Relaxed structures from a DFT study of F on O's site next to interstitial H in Ga2O3 (C2/m)

They can include metastable forms and reference structures, such as a clean host or a free molecule. Learned potentials proposed many of the starting structures, and made any amorphous part.

A periodic cell (FGa68HO101, charge +2), relaxed in HSE06:
171
Lattice="-3.3664 -4.563 -11.2802 -1.3865 -12.168 5.6401 -10.8923 6.084 -5.6401" pbc="T T T"
Ga -13.558 1.521 -15.257
O -13.099 -4.57 -13.49
O -13.106 -1.523 -13.487
O -13.102 1.525 -13.485
Ga -10.191 -3.041 -12.935
Ga -10.182 0.004 -12.942
O -9.218 -4.577 -12.633
O -9.202 -1.521 -12.645
Ga -13.457 -6.085 -12.326
Ga -13.408 -3.053 -12.336
Ga -13.393 0.005 -12.327
O -5.406 -4.548 -11.673
O -11.558 -6.087 -11.638
O -11.544 -3.041 -11.646
O -11.531 -0.001 -11.649
O -13.625 -7.61 -10.916
O -7.434 -6.112 -10.913
O -13.615 -4.565 -10.925
O -7.46 -3.069 -10.909
O -13.604 -1.525 -10.932
Ga -5.511 -5.989 -10.375
Ga -11.71 -10.65 -10.233
Ga -11.752 -7.617 -10.237
Ga -11.747 -4.56 -10.234
Ga -5.595 -3.025 -10.224
Ga -11.701 -1.526 -10.243
Ga -11.704 1.522 -10.236
O -9.823 -7.633 -9.915
O -3.681 -6.092 -9.877
O -9.826 -4.541 -9.917
O -9.789 -1.522 -9.903
O -9.797 1.517 -9.904
Ga -8.911 -6.085 -9.809
Ga -8.803 -9.135 -9.603
Ga -8.805 -3.038 -9.608
Ga -8.802 0 -9.622
O -12.041 -12.166 -9.072
O -12.054 -9.132 -9.073
O -12.049 -6.088 -9.082
O -5.944 -4.628 -9.058
O -12.059 -3.039 -9.079
O -5.93 -1.526 -9.064
O -12.052 -0.006 -9.092
O -12.045 3.04 -9.065
F -5.935 -7.564 -8.916
H -7.35 -5.907 -8.116
O -8.293 -6.066 -7.978
O -8.331 -12.168 -7.855
O -8.335 -9.108 -7.828
O -8.352 -3.047 -7.829
O -8.352 0.01 -7.843
Ga -5.462 -13.692 -7.299
Ga -5.475 -10.659 -7.322
Ga -11.58 -9.124 -7.305
Ga -11.608 -6.085 -7.308
Ga -5.404 -4.537 -7.288
Ga -11.592 -3.048 -7.309
Ga -5.458 -1.509 -7.292
Ga -11.565 -0.017 -7.335
Ga -11.581 3.038 -7.296
Ga -5.345 -7.616 -7.079
O -4.478 -12.167 -7.025
O -10.583 -10.638 -7.01
O -4.444 -9.156 -7.041
O -10.573 -7.589 -7.048
O -4.43 -6.071 -7.013
O -10.585 -4.576 -7.043
O -4.452 -3.022 -7.009
O -10.593 -1.535 -7.012
O -10.614 1.514 -6.987
O -10.614 4.564 -6.987
Ga -8.681 -13.686 -6.696
Ga -8.676 -10.665 -6.69
Ga -2.53 -3.033 -6.687
Ga -8.682 -1.497 -6.689
Ga -8.688 1.525 -6.675
Ga -8.722 -7.677 -6.594
Ga -8.73 -4.477 -6.59
O -6.805 -13.696 -5.999
O -6.8 -10.631 -6.005
O -12.919 -9.12 -6.005
O -6.818 -7.572 -6.004
O -12.936 -6.086 -6.013
O -6.806 -4.592 -6.039
O -6.802 -1.526 -5.996
O -6.799 1.521 -5.993
O -8.844 -12.167 -5.279
O -8.861 -6.081 -5.329
O -2.697 -4.559 -5.277
O -8.852 -3.034 -5.25
O -2.703 -1.526 -5.278
O -8.858 0.008 -5.272
O -8.855 3.042 -5.268
O -8.849 -9.126 -5.247
Ga -6.966 -12.173 -4.589
Ga -13.098 -7.611 -4.6
Ga -6.948 -6.071 -4.577
Ga -6.946 -3.022 -4.58
Ga -6.958 0.012 -4.587
Ga -6.957 3.044 -4.585
Ga -6.966 -9.144 -4.546
O -5.075 -15.228 -4.257
O -5.06 -12.174 -4.276
O -5.047 -9.115 -4.304
O -11.178 -7.606 -4.289
O -5.03 -6.089 -4.284
O -11.177 -4.56 -4.292
O -5.038 -3.05 -4.267
O -11.196 -1.514 -4.276
O -5.041 -0.007 -4.257
O -11.219 1.532 -4.24
Ga -4.08 -13.699 -3.981
Ga -4.073 -10.65 -3.992
Ga -10.213 -9.13 -3.957
Ga -4.034 -7.611 -3.975
Ga -10.202 -6.083 -3.988
Ga -4.038 -4.567 -3.979
Ga -10.214 -3.032 -3.961
Ga -4.046 -1.526 -3.984
Ga -10.202 0.002 -3.978
Ga -10.189 3.04 -3.979
O -7.301 -10.657 -3.422
O -7.301 -7.594 -3.437
O -7.294 -4.557 -3.444
O -7.303 -1.514 -3.438
O -7.29 1.524 -3.425
O -3.598 -13.689 -2.213
O -3.606 -10.65 -2.221
O -9.747 -9.123 -2.191
O -3.594 -7.618 -2.208
O -9.747 -6.085 -2.214
O -3.597 -4.565 -2.191
O -9.739 -3.039 -2.198
O -3.585 -1.534 -2.199
O -3.596 1.526 -2.217
Ga -6.845 -7.601 -1.654
Ga -6.851 -4.558 -1.657
Ga -6.866 -1.519 -1.669
Ga -6.84 -10.646 -1.644
O -5.852 -12.166 -1.364
O -5.853 -9.12 -1.385
O -5.854 -6.076 -1.375
O -11.989 -4.557 -1.37
O -5.863 -3.034 -1.358
Ga -3.938 -12.17 -1.058
Ga -3.939 -9.142 -1.055
Ga -3.951 -6.111 -1.07
Ga -3.953 -3.05 -1.052
Ga -3.941 0.015 -1.092
Ga -10.074 -7.6 -1.039
Ga -10.079 -4.565 -1.049
O -2.041 -9.137 -0.371
O -8.187 -7.601 -0.36
O -2.04 -6.109 -0.41
O -8.197 -4.569 -0.366
O -2.022 -3.043 -0.291
O -4.097 -10.649 0.351
O -4.092 -7.601 0.352
O -10.246 -6.09 0.364
O -4.065 -4.531 0.398
Ga -2.163 -4.683 0.907
Ga -2.207 -10.655 1.032
Ga -2.214 -7.643 1.044
O -6.427 -9.125 1.363
O -6.421 -6.082 1.37
Ga -5.442 -10.648 1.644
Ga -5.438 -7.608 1.652
O -2.538 -12.172 2.19
O -2.548 -9.142 2.203
O -2.547 -6.078 2.175
Ga -2.061 -12.16 3.949

A periodic cell (FGa68HO101), relaxed in HSE06:
171
Lattice="-3.3664 -4.563 -11.2802 -1.3865 -12.168 5.6401 -10.8923 6.084 -5.6401" pbc="T T T"
Ga -13.578 -1.52 -15.259
Ga -13.541 1.527 -15.262
O -13.114 -4.554 -13.492
O -13.122 -1.525 -13.48
O -13.107 1.513 -13.482
Ga -10.201 -3.041 -12.94
Ga -10.211 -0.001 -12.944
O -9.216 -4.561 -12.657
O -9.219 -1.519 -12.649
Ga -13.455 -6.066 -12.332
Ga -13.443 -3.047 -12.315
Ga -13.443 -0.003 -12.322
O -11.581 -6.051 -11.663
O -5.383 -4.544 -11.655
O -11.538 -3.054 -11.637
O -11.55 -0.015 -11.643
O -7.416 -6.038 -11.059
O -13.638 -7.602 -10.92
O -13.608 -4.555 -10.919
O -7.463 -3.048 -10.914
O -13.598 -1.529 -10.908
Ga -5.545 -6.08 -10.274
Ga -11.68 -10.627 -10.239
Ga -11.826 -7.617 -10.217
Ga -11.685 -4.593 -10.238
Ga -5.579 -3.056 -10.239
Ga -11.696 -1.542 -10.235
Ga -11.708 1.505 -10.241
O -9.997 -7.648 -10.034
O -9.77 -10.571 -9.883
O -3.635 -6.067 -9.935
O -9.743 -4.683 -9.862
O -9.779 -1.578 -9.897
O -9.798 1.49 -9.902
Ga -8.781 -6.27 -9.778
Ga -8.773 -8.99 -9.584
Ga -8.797 -3.121 -9.601
Ga -8.816 -0.039 -9.619
H -7.859 -7.449 -9.183
O -12.036 -12.154 -9.081
O -12.128 -9.149 -9.06
O -5.737 -7.6 -9.096
O -12.114 -6.071 -9.063
O -5.938 -4.587 -9.078
O -12.017 -3.069 -9.08
O -5.91 -1.532 -9.074
O -12.035 -0.02 -9.08
O -12.031 3.031 -9.092
O -8.351 -12.185 -7.842
O -8.407 -9.163 -7.763
O -8.366 -3.046 -7.812
O -8.341 0.006 -7.848
F -8.425 -5.943 -7.73
Ga -5.459 -13.689 -7.299
Ga -5.466 -10.644 -7.295
Ga -11.586 -9.128 -7.314
Ga -5.429 -7.605 -7.298
Ga -11.597 -6.074 -7.311
Ga -5.465 -4.562 -7.303
Ga -11.597 -3.035 -7.299
Ga -5.453 -1.526 -7.299
Ga -11.589 -0.002 -7.302
Ga -11.574 3.037 -7.318
O -10.578 -7.591 -7.053
O -4.475 -12.164 -7.012
O -10.618 -10.652 -6.987
O -4.47 -9.133 -6.986
O -4.469 -6.072 -6.987
O -10.608 -4.557 -6.991
O -4.467 -3.049 -7.016
O -10.598 -1.521 -7.002
O -10.591 1.515 -7.026
O -10.592 4.559 -7.033
Ga -8.694 -13.704 -6.681
Ga -8.702 -10.694 -6.674
Ga -2.543 -3.046 -6.698
Ga -8.681 -1.492 -6.693
Ga -8.685 1.525 -6.674
Ga -8.727 -7.703 -6.546
Ga -8.744 -4.453 -6.538
O -6.799 -13.69 -6.001
O -6.803 -10.648 -5.985
O -12.929 -9.124 -6.014
O -6.824 -7.579 -6.039
O -12.933 -6.085 -6.012
O -6.819 -4.561 -5.999
O -6.798 -1.525 -6.001
O -6.794 1.523 -5.997
O -8.854 -12.178 -5.271
O -8.868 -6.092 -5.271
O -2.702 -4.565 -5.281
O -2.705 -1.522 -5.3
O -8.843 -0.001 -5.279
O -8.848 3.043 -5.266
O -8.855 -9.139 -5.207
O -8.861 -3.016 -5.225
Ga -6.961 -12.177 -4.587
Ga -6.95 -9.148 -4.564
Ga -13.101 -7.614 -4.608
Ga -6.95 -6.076 -4.588
Ga -6.944 -3.027 -4.566
Ga -6.955 0.012 -4.59
Ga -6.954 3.055 -4.59
O -5.053 -15.219 -4.264
O -5.051 -12.161 -4.267
O -5.045 -9.122 -4.265
O -11.182 -7.625 -4.298
O -5.041 -6.084 -4.277
O -11.184 -4.566 -4.274
O -5.038 -3.039 -4.29
O -11.195 -1.515 -4.266
O -5.043 0.019 -4.282
O -11.166 1.51 -4.302
Ga -4.086 -13.69 -3.977
Ga -4.05 -10.645 -3.981
Ga -4.051 -7.602 -3.973
Ga -10.22 -6.099 -3.972
Ga -4.053 -4.561 -3.995
Ga -4.056 -1.508 -4.02
Ga -10.192 -0.001 -3.986
Ga -10.224 -9.152 -3.94
Ga -10.23 -3.035 -3.948
O -7.295 -10.66 -3.42
O -7.281 -7.603 -3.444
O -7.288 -4.558 -3.429
O -7.291 -1.507 -3.432
O -7.293 1.532 -3.434
O -3.557 -1.517 -2.271
O -3.607 -13.69 -2.212
O -3.608 -10.64 -2.203
O -9.734 -9.126 -2.185
O -3.599 -7.598 -2.198
O -9.748 -6.101 -2.213
O -3.584 -4.567 -2.228
O -9.745 -3.037 -2.192
O -3.596 1.524 -2.214
Ga -6.836 -7.6 -1.661
Ga -6.849 -1.514 -1.652
Ga -6.834 -10.651 -1.647
Ga -6.84 -4.553 -1.639
O -5.85 -12.175 -1.368
O -5.853 -9.124 -1.373
O -5.853 -6.079 -1.375
O -11.985 -4.559 -1.382
O -5.838 -3.03 -1.398
Ga -3.932 -12.167 -1.056
Ga -10.079 -4.579 -1.059
Ga -3.902 -3.033 -1.102
Ga -3.919 -0.008 -1.089
Ga -3.94 -9.118 -1.041
Ga -10.073 -7.603 -1.023
Ga -3.941 -6.069 -1.034
O -2.047 -9.125 -0.365
O -8.174 -7.602 -0.361
O -2.035 -6.091 -0.366
O -8.224 -4.597 -0.393
O -2.024 -3.044 -0.393
O -4.08 -4.574 0.331
O -4.097 -10.645 0.362
O -4.1 -7.602 0.368
O -10.235 -6.09 0.355
Ga -2.211 -10.646 1.04
Ga -2.218 -7.597 1.05
Ga -2.194 -4.566 1.023
O -6.426 -9.096 1.37
Ga -5.446 -10.621 1.652
Ga -5.453 -7.552 1.662
O -2.526 -12.173 2.192
O -2.536 -9.127 2.203
O -2.549 -6.073 2.208
Ga -2.07 -12.169 3.968

A periodic cell (FGa68HO101, charge +2), relaxed in DD-r2SCAN (26.5% exact exchange):
171
Lattice="-3.3153 -4.5262 -11.2031 -1.3831 -12.0698 5.6015 -10.7797 6.0349 -5.6015" pbc="T T T"
Ga -13.397 1.509 -15.149
O -12.942 -4.533 -13.395
O -12.95 -1.51 -13.392
O -12.947 1.514 -13.39
Ga -10.068 0.005 -12.852
Ga -10.077 -3.016 -12.844
O -9.091 -1.508 -12.558
O -9.107 -4.54 -12.546
Ga -13.307 -6.036 -12.238
Ga -13.258 -3.028 -12.249
Ga -13.244 0.007 -12.239
O -11.426 -6.038 -11.552
O -5.333 -4.511 -11.584
O -11.413 -3.016 -11.56
O -11.399 0 -11.563
O -13.471 -4.527 -10.852
O -13.46 -1.511 -10.859
O -13.481 -7.549 -10.843
O -7.347 -6.064 -10.833
O -7.374 -3.044 -10.835
Ga -5.444 -5.945 -10.296
Ga -11.585 -10.564 -10.162
Ga -11.626 -7.556 -10.165
Ga -11.621 -4.521 -10.163
Ga -5.525 -3.002 -10.152
Ga -11.575 -1.512 -10.171
Ga -11.577 1.511 -10.164
O -9.718 -7.573 -9.842
O -3.63 -6.043 -9.803
O -9.72 -4.502 -9.844
O -9.683 -1.508 -9.831
O -9.689 1.506 -9.832
Ga -8.813 -6.036 -9.738
Ga -8.697 0.001 -9.553
Ga -8.701 -9.063 -9.537
Ga -8.701 -3.012 -9.54
O -11.921 -12.067 -9.007
O -11.934 -9.059 -9.009
O -11.929 -6.038 -9.018
O -5.879 -4.592 -8.988
O -11.94 -3.013 -9.014
O -5.866 -1.515 -9
O -11.932 -0.005 -9.026
O -11.923 3.016 -9.001
F -5.862 -7.506 -8.862
H -7.26 -5.842 -8.067
O -8.194 -6.016 -7.921
O -8.231 -12.068 -7.798
O -8.232 -9.032 -7.776
O -8.252 -3.023 -7.775
O -8.252 0.01 -7.788
Ga -5.415 -10.574 -7.269
Ga -11.463 -9.048 -7.254
Ga -11.492 -6.035 -7.257
Ga -11.476 -3.023 -7.257
Ga -11.449 -0.017 -7.281
Ga -5.403 -13.582 -7.247
Ga -5.341 -4.496 -7.232
Ga -5.398 -1.494 -7.24
Ga -11.466 3.013 -7.244
O -4.421 -12.07 -6.976
O -10.469 -10.551 -6.964
O -4.387 -9.083 -6.994
Ga -5.283 -7.555 -7.035
O -10.459 -7.526 -7.003
O -4.374 -6.021 -6.968
O -10.472 -4.539 -6.996
O -4.393 -2.993 -6.96
O -10.479 -1.523 -6.965
O -10.5 1.502 -6.939
O -10.501 4.527 -6.94
Ga -8.586 -13.574 -6.647
Ga -8.581 -10.576 -6.641
Ga -8.624 -7.611 -6.553
Ga -2.492 -3.007 -6.637
Ga -8.588 -1.486 -6.639
Ga -8.593 1.513 -6.628
Ga -8.635 -4.442 -6.546
O -6.728 -13.585 -5.952
O -6.722 -10.544 -5.958
O -12.784 -9.045 -5.958
O -6.74 -7.509 -5.963
O -12.801 -6.036 -5.965
O -6.728 -4.553 -5.993
O -6.725 -1.513 -5.95
O -6.722 1.51 -5.946
O -8.769 -6.031 -5.294
O -8.754 -12.068 -5.244
O -8.758 -9.051 -5.216
O -2.665 -4.521 -5.242
O -8.761 -3.008 -5.217
O -2.671 -1.512 -5.242
O -8.767 0.009 -5.238
O -8.764 3.018 -5.235
Ga -6.894 -12.074 -4.555
Ga -12.967 -7.547 -4.566
Ga -6.886 0.012 -4.554
Ga -6.884 3.02 -4.552
Ga -6.893 -9.07 -4.516
Ga -6.876 -6.021 -4.546
Ga -6.874 -2.998 -4.548
O -4.994 -9.039 -4.271
O -11.066 -7.543 -4.255
O -4.976 -6.039 -4.251
O -11.066 -4.522 -4.258
O -5.021 -15.105 -4.221
O -5.007 -12.075 -4.241
O -4.984 -3.025 -4.232
O -11.084 -1.5 -4.241
O -4.988 -0.007 -4.222
O -11.105 1.522 -4.205
Ga -4.03 -13.588 -3.95
Ga -4.024 -10.563 -3.962
Ga -10.092 -6.032 -3.959
Ga -3.996 -1.513 -3.952
Ga -10.103 -9.056 -3.93
Ga -3.983 -7.548 -3.944
Ga -3.988 -4.529 -3.948
Ga -10.105 -3.006 -3.932
Ga -10.093 0.003 -3.948
Ga -10.078 3.016 -3.948
O -7.234 -10.569 -3.396
O -7.234 -7.531 -3.413
O -7.227 -4.519 -3.418
O -7.236 -1.501 -3.413
O -7.224 1.512 -3.399
O -3.551 -13.577 -2.195
O -3.559 -10.563 -2.203
O -9.643 -9.049 -2.176
O -3.549 -7.555 -2.19
O -9.643 -6.036 -2.198
O -3.551 -4.527 -2.173
O -9.634 -3.015 -2.182
O -3.54 -1.52 -2.179
O -3.55 1.514 -2.198
Ga -6.804 -1.505 -1.657
Ga -6.777 -10.557 -1.632
Ga -6.783 -7.537 -1.643
Ga -6.789 -4.519 -1.644
O -5.792 -12.065 -1.355
O -5.793 -9.044 -1.376
O -5.794 -6.025 -1.366
O -11.872 -4.521 -1.361
O -5.803 -3.008 -1.348
Ga -3.909 -6.059 -1.057
Ga -3.9 0.016 -1.078
Ga -3.897 -12.07 -1.046
Ga -3.898 -9.066 -1.044
Ga -9.976 -7.539 -1.031
Ga -9.981 -4.528 -1.039
Ga -3.911 -3.025 -1.041
O -2.019 -9.062 -0.362
O -8.107 -7.539 -0.353
O -2.017 -6.058 -0.398
O -8.117 -4.532 -0.358
O -2.002 -3.018 -0.284
O -4.061 -10.562 0.348
O -4.057 -7.538 0.35
O -10.153 -6.041 0.359
O -4.03 -4.493 0.395
Ga -2.146 -4.64 0.91
Ga -2.189 -10.567 1.028
Ga -2.196 -7.578 1.038
O -6.371 -9.052 1.359
O -6.366 -6.035 1.365
Ga -5.388 -10.562 1.637
Ga -5.385 -7.547 1.644
O -2.526 -12.072 2.18
O -2.534 -9.066 2.191
O -2.534 -6.026 2.164
Ga -2.055 -12.061 3.927

A periodic cell (FGa68HO101), relaxed in DD-r2SCAN (26.5% exact exchange):
171
Lattice="-3.3153 -4.5262 -11.2031 -1.3831 -12.0698 5.6015 -10.7797 6.0349 -5.6015" pbc="T T T"
Ga -13.42 -1.507 -15.153
Ga -13.38 1.517 -15.154
O -12.958 -4.518 -13.397
O -12.968 -1.513 -13.387
O -12.951 1.501 -13.387
Ga -10.088 -3.016 -12.85
Ga -10.098 0 -12.855
O -9.106 -4.523 -12.57
O -9.109 -1.506 -12.563
Ga -13.307 -6.018 -12.244
Ga -13.292 -3.023 -12.228
Ga -13.292 -0.003 -12.235
O -11.45 -6.005 -11.576
O -5.311 -4.507 -11.569
O -11.406 -3.03 -11.551
O -11.418 -0.016 -11.558
O -7.331 -5.99 -10.978
O -13.496 -7.541 -10.849
O -13.463 -4.518 -10.845
O -7.378 -3.024 -10.84
O -13.453 -1.517 -10.834
Ga -11.554 -10.54 -10.168
Ga -5.477 -6.031 -10.2
Ga -11.559 -4.555 -10.166
Ga -5.512 -3.031 -10.166
Ga -11.571 -1.529 -10.163
Ga -11.582 1.494 -10.17
Ga -11.699 -7.554 -10.15
O -9.886 -7.585 -9.958
O -3.584 -6.015 -9.864
O -9.663 -10.484 -9.812
O -9.638 -4.645 -9.789
O -9.673 -1.565 -9.825
O -9.691 1.478 -9.83
Ga -8.676 -6.219 -9.699
Ga -8.667 -8.916 -9.516
Ga -8.694 -3.096 -9.533
Ga -8.712 -0.039 -9.549
H -7.765 -7.392 -9.113
O -11.915 -12.054 -9.017
O -12.006 -9.073 -8.998
O -5.658 -7.54 -9.03
O -11.994 -6.023 -9
O -5.876 -4.551 -9.011
O -11.897 -3.043 -9.015
O -5.848 -1.52 -9.008
O -11.914 -0.019 -9.015
O -11.91 3.007 -9.027
O -8.252 -12.086 -7.786
O -8.267 -3.022 -7.757
O -8.241 0.006 -7.792
O -8.308 -9.092 -7.708
F -8.334 -5.893 -7.676
Ga -11.47 -9.052 -7.264
Ga -11.482 -6.024 -7.26
Ga -11.472 -0.001 -7.25
Ga -11.458 3.013 -7.267
Ga -5.401 -13.578 -7.246
Ga -5.409 -10.558 -7.243
Ga -5.364 -7.544 -7.244
Ga -5.404 -4.524 -7.25
Ga -11.482 -3.009 -7.247
Ga -5.394 -1.513 -7.246
O -4.421 -12.066 -6.965
O -10.464 -7.528 -7.007
O -4.411 -3.024 -6.967
O -10.485 -1.509 -6.955
O -10.477 1.503 -6.98
O -10.478 4.523 -6.987
O -10.506 -10.565 -6.939
O -4.412 -9.062 -6.936
O -4.41 -6.021 -6.937
O -10.497 -4.519 -6.944
Ga -8.599 -13.593 -6.632
Ga -8.609 -10.608 -6.624
Ga -2.506 -3.021 -6.649
Ga -8.587 -1.48 -6.644
Ga -8.59 1.513 -6.626
Ga -8.631 -7.638 -6.507
Ga -8.65 -4.417 -6.493
O -6.723 -13.58 -5.953
O -12.794 -9.05 -5.968
O -6.748 -7.515 -5.996
O -12.799 -6.035 -5.965
O -6.743 -4.525 -5.954
O -6.721 -1.513 -5.953
O -6.718 1.511 -5.95
O -6.727 -10.562 -5.938
O -2.673 -1.51 -5.263
O -8.764 -12.08 -5.235
O -8.765 -9.065 -5.175
O -8.777 -6.041 -5.238
O -2.669 -4.527 -5.245
O -8.771 -2.989 -5.191
O -8.752 -0.001 -5.244
O -8.758 3.02 -5.232
Ga -6.891 -12.078 -4.553
Ga -12.972 -7.551 -4.574
Ga -6.88 -6.026 -4.557
Ga -6.883 0.013 -4.556
Ga -6.883 3.031 -4.558
Ga -6.88 -9.074 -4.533
Ga -6.874 -3.001 -4.532
O -11.071 -7.563 -4.265
O -4.985 -3.014 -4.255
O -11.052 1.497 -4.271
O -5.001 -15.096 -4.228
O -4.999 -12.061 -4.232
O -4.993 -9.047 -4.231
O -4.989 -6.034 -4.243
O -11.074 -4.529 -4.241
O -11.084 -1.502 -4.232
O -4.99 0.019 -4.246
Ga -4.001 -10.558 -3.951
Ga -4.003 -4.524 -3.964
Ga -4.007 -1.495 -3.987
Ga -10.083 -0.002 -3.956
Ga -4.037 -13.578 -3.947
Ga -10.116 -9.078 -3.912
Ga -4.002 -7.54 -3.943
Ga -10.111 -6.049 -3.944
Ga -10.123 -3.01 -3.919
O -7.23 -10.574 -3.394
O -7.215 -7.541 -3.42
O -7.222 -4.52 -3.403
O -7.224 -1.494 -3.405
O -7.226 1.52 -3.408
O -3.562 -13.578 -2.194
O -3.563 -10.552 -2.186
O -9.629 -9.051 -2.169
O -3.553 -7.537 -2.182
O -9.644 -6.05 -2.198
O -3.539 -4.53 -2.211
O -9.643 -3.012 -2.176
O -3.513 -1.504 -2.25
O -3.551 1.512 -2.196
Ga -6.775 -7.538 -1.65
Ga -6.772 -10.564 -1.635
Ga -6.778 -4.516 -1.626
Ga -6.786 -1.502 -1.637
O -5.791 -12.076 -1.358
O -5.794 -9.05 -1.364
O -5.793 -6.03 -1.368
O -11.87 -4.522 -1.373
O -5.778 -3.005 -1.388
Ga -9.982 -4.541 -1.05
Ga -3.863 -3.009 -1.088
Ga -3.88 -0.007 -1.075
Ga -3.893 -12.068 -1.046
Ga -3.901 -9.043 -1.031
Ga -9.975 -7.541 -1.015
Ga -3.901 -6.02 -1.025
O -2.026 -9.05 -0.356
O -8.094 -7.539 -0.354
O -2.013 -6.041 -0.358
O -8.143 -4.556 -0.385
O -2.002 -3.019 -0.385
O -10.141 -6.039 0.35
O -4.045 -4.535 0.329
O -4.063 -10.559 0.358
O -4.066 -7.54 0.364
Ga -2.194 -10.56 1.035
Ga -2.201 -7.536 1.045
Ga -2.174 -4.529 1.018
O -6.37 -9.021 1.365
Ga -5.393 -10.534 1.644
Ga -5.4 -7.489 1.654
O -2.515 -12.074 2.179
O -2.525 -9.053 2.191
O -2.537 -6.023 2.195
Ga -2.064 -12.071 3.943

A periodic cell (FGa68HO101, charge +2), relaxed in r2SCAN:
171
Lattice="-3.3555 -4.5596 -11.2827 -1.3864 -12.1589 5.6413 -10.8701 6.0794 -5.6413" pbc="T T T"
Ga -13.52 1.52 -15.255
O -13.05 -4.567 -13.49
O -13.057 -1.522 -13.488
O -13.054 1.525 -13.485
Ga -10.171 -3.039 -12.938
Ga -10.162 0.005 -12.946
O -9.194 -4.574 -12.636
O -9.177 -1.52 -12.65
Ga -13.426 -6.08 -12.326
Ga -13.376 -3.05 -12.337
Ga -13.361 0.006 -12.328
O -5.388 -4.542 -11.664
O -11.529 -6.082 -11.632
O -11.515 -3.039 -11.64
O -11.5 0 -11.642
O -13.6 -7.604 -10.922
O -7.418 -6.107 -10.915
O -13.589 -4.56 -10.931
O -7.446 -3.066 -10.914
O -13.577 -1.523 -10.939
Ga -5.497 -5.99 -10.367
Ga -11.686 -10.642 -10.232
Ga -11.729 -7.611 -10.236
Ga -11.724 -4.555 -10.234
Ga -5.581 -3.025 -10.224
Ga -11.677 -1.524 -10.242
Ga -11.679 1.522 -10.235
O -9.806 -7.629 -9.909
O -3.67 -6.088 -9.87
O -9.809 -4.534 -9.911
O -9.77 -1.52 -9.898
O -9.776 1.516 -9.899
Ga -8.894 -6.08 -9.809
Ga -8.78 -9.129 -9.601
Ga -8.78 -3.034 -9.605
Ga -8.777 0.001 -9.618
O -12.034 -12.156 -9.071
O -12.047 -9.125 -9.073
O -12.042 -6.082 -9.082
O -5.945 -4.628 -9.053
O -12.053 -3.035 -9.079
O -5.932 -1.526 -9.064
O -12.045 -0.005 -9.091
O -12.036 3.039 -9.066
F -5.928 -7.563 -8.926
H -7.324 -5.885 -8.127
O -8.268 -6.06 -7.977
O -8.295 -12.157 -7.853
O -8.296 -9.099 -7.831
O -8.316 -3.045 -7.829
O -8.316 0.01 -7.842
Ga -5.454 -13.681 -7.301
Ga -5.468 -10.652 -7.323
Ga -11.56 -9.115 -7.308
Ga -11.59 -6.079 -7.31
Ga -5.393 -4.531 -7.286
Ga -11.574 -3.045 -7.311
Ga -5.45 -1.506 -7.294
Ga -11.547 -0.016 -7.336
Ga -11.562 3.036 -7.299
O -10.549 -7.581 -7.055
Ga -5.332 -7.611 -7.083
O -4.465 -12.158 -7.029
O -10.559 -10.629 -7.015
O -4.429 -9.151 -7.049
O -4.415 -6.065 -7.022
O -10.563 -4.572 -7.048
O -4.437 -3.016 -7.012
O -10.57 -1.533 -7.016
O -10.589 1.513 -6.991
O -10.59 4.561 -6.991
Ga -8.661 -13.675 -6.695
Ga -8.656 -10.654 -6.689
Ga -2.52 -3.03 -6.686
Ga -8.663 -1.497 -6.687
Ga -8.667 1.524 -6.676
Ga -8.7 -7.666 -6.601
Ga -8.711 -4.476 -6.595
O -6.787 -13.685 -5.992
O -6.781 -10.623 -5.997
O -12.889 -9.112 -5.998
O -6.8 -7.566 -6.001
O -12.907 -6.081 -6.005
O -6.787 -4.585 -6.031
O -6.783 -1.523 -5.989
O -6.781 1.521 -5.986
O -8.829 -12.157 -5.284
O -8.833 -9.119 -5.255
O -8.845 -6.076 -5.333
O -2.693 -4.555 -5.282
O -8.836 -3.029 -5.256
O -2.699 -1.523 -5.283
O -8.842 0.009 -5.277
O -8.838 3.041 -5.275
Ga -6.952 -12.163 -4.587
Ga -13.073 -7.603 -4.597
Ga -6.936 -6.065 -4.575
Ga -6.933 -3.021 -4.579
Ga -6.944 0.012 -4.585
Ga -6.942 3.042 -4.583
Ga -6.953 -9.136 -4.546
O -5.051 -12.164 -4.269
O -5.037 -9.106 -4.3
O -11.157 -7.599 -4.283
O -5.02 -6.083 -4.28
O -11.157 -4.556 -4.286
O -5.028 -3.048 -4.26
O -11.175 -1.512 -4.269
O -5.066 -15.217 -4.249
O -5.032 -0.007 -4.25
O -11.196 1.532 -4.233
Ga -4.066 -13.688 -3.976
Ga -4.06 -10.641 -3.987
Ga -10.186 -9.123 -3.955
Ga -4.02 -7.603 -3.971
Ga -10.176 -6.077 -3.984
Ga -4.024 -4.563 -3.974
Ga -10.189 -3.029 -3.957
Ga -4.032 -1.524 -3.978
Ga -10.176 0.002 -3.974
Ga -10.161 3.038 -3.974
O -7.303 -10.648 -3.421
O -7.303 -7.587 -3.437
O -7.297 -4.552 -3.442
O -7.305 -1.513 -3.437
O -7.293 1.523 -3.424
O -3.572 -13.678 -2.21
O -3.581 -10.641 -2.218
O -9.71 -9.116 -2.19
O -3.57 -7.61 -2.206
O -9.711 -6.08 -2.213
O -3.571 -4.561 -2.189
O -9.702 -3.037 -2.196
O -3.56 -1.531 -2.196
O -3.571 1.525 -2.213
Ga -6.836 -7.593 -1.656
Ga -6.843 -4.553 -1.657
Ga -6.858 -1.517 -1.67
Ga -6.832 -10.636 -1.645
O -5.839 -12.155 -1.367
O -5.839 -9.112 -1.389
O -5.84 -6.069 -1.378
O -11.965 -4.553 -1.373
O -5.849 -3.031 -1.359
Ga -3.929 -12.16 -1.055
Ga -3.93 -9.133 -1.053
Ga -3.941 -6.103 -1.066
Ga -3.942 -3.047 -1.051
Ga -3.931 0.015 -1.088
Ga -10.053 -7.594 -1.039
Ga -10.059 -4.561 -1.048
O -2.034 -9.129 -0.363
O -8.169 -7.595 -0.353
O -2.033 -6.104 -0.399
O -8.179 -4.565 -0.358
O -2.016 -3.04 -0.285
O -4.093 -10.64 0.348
O -4.089 -7.595 0.349
O -10.231 -6.085 0.36
O -4.061 -4.527 0.395
Ga -2.161 -4.672 0.919
Ga -2.204 -10.645 1.036
Ga -2.211 -7.634 1.046
O -6.417 -9.118 1.371
O -6.413 -6.078 1.377
Ga -5.428 -10.639 1.651
Ga -5.424 -7.603 1.659
O -2.553 -12.161 2.195
O -2.561 -9.133 2.205
O -2.561 -6.071 2.179
Ga -2.065 -12.15 3.952
